Relaxed surfaces of BaO2Cs2 (R-3m)

Miller indices refer to the conventional cell with roughly a = 4.1 Å, c = 28.6 Å. A slab's termination, or an adsorbate's site, needn't be the most stable one. Unless it was free, the lattice is the bulk crystal's, which may come from another functional.

A (0001) slab (2 Ba, 4 Cs and 4 O atoms), relaxed in r2SCAN+rVV10:
10
Lattice="3.9771 0 0 -1.9885 3.4443 0 0 0 32.6325" pbc="T T F"
Cs 0 0 8.18
O 1.989 1.148 9.784
Ba 0 2.296 11.331
O 0 0 12.878
Cs 1.989 1.148 14.477
Cs 0 2.296 18.155
O 0 0 19.754
Ba 1.989 1.148 21.302
O 0 2.296 22.849
Cs 0 0 24.452

A (0001) slab (3 Ba, 6 Cs and 6 O atoms), relaxed in r2SCAN+rVV10 with the first 5 atoms held:
15
Lattice="3.9771 0 0 -1.9885 3.4443 0 0 0 42.5942" pbc="T T F"
Cs 0 2.296 18.152
O 0 0 19.752
Ba 1.989 1.148 21.297
O 0 2.296 22.843
Cs 0 0 24.442
Cs 0 0 8.18
O 1.989 1.148 9.784
Ba 0 2.296 11.331
O 0 0 12.878
Cs 1.989 1.148 14.477
Cs 1.989 1.148 28.117
O 0 2.296 29.716
Ba 0 0 31.264
O 1.989 1.148 32.81
Cs 0 2.296 34.414
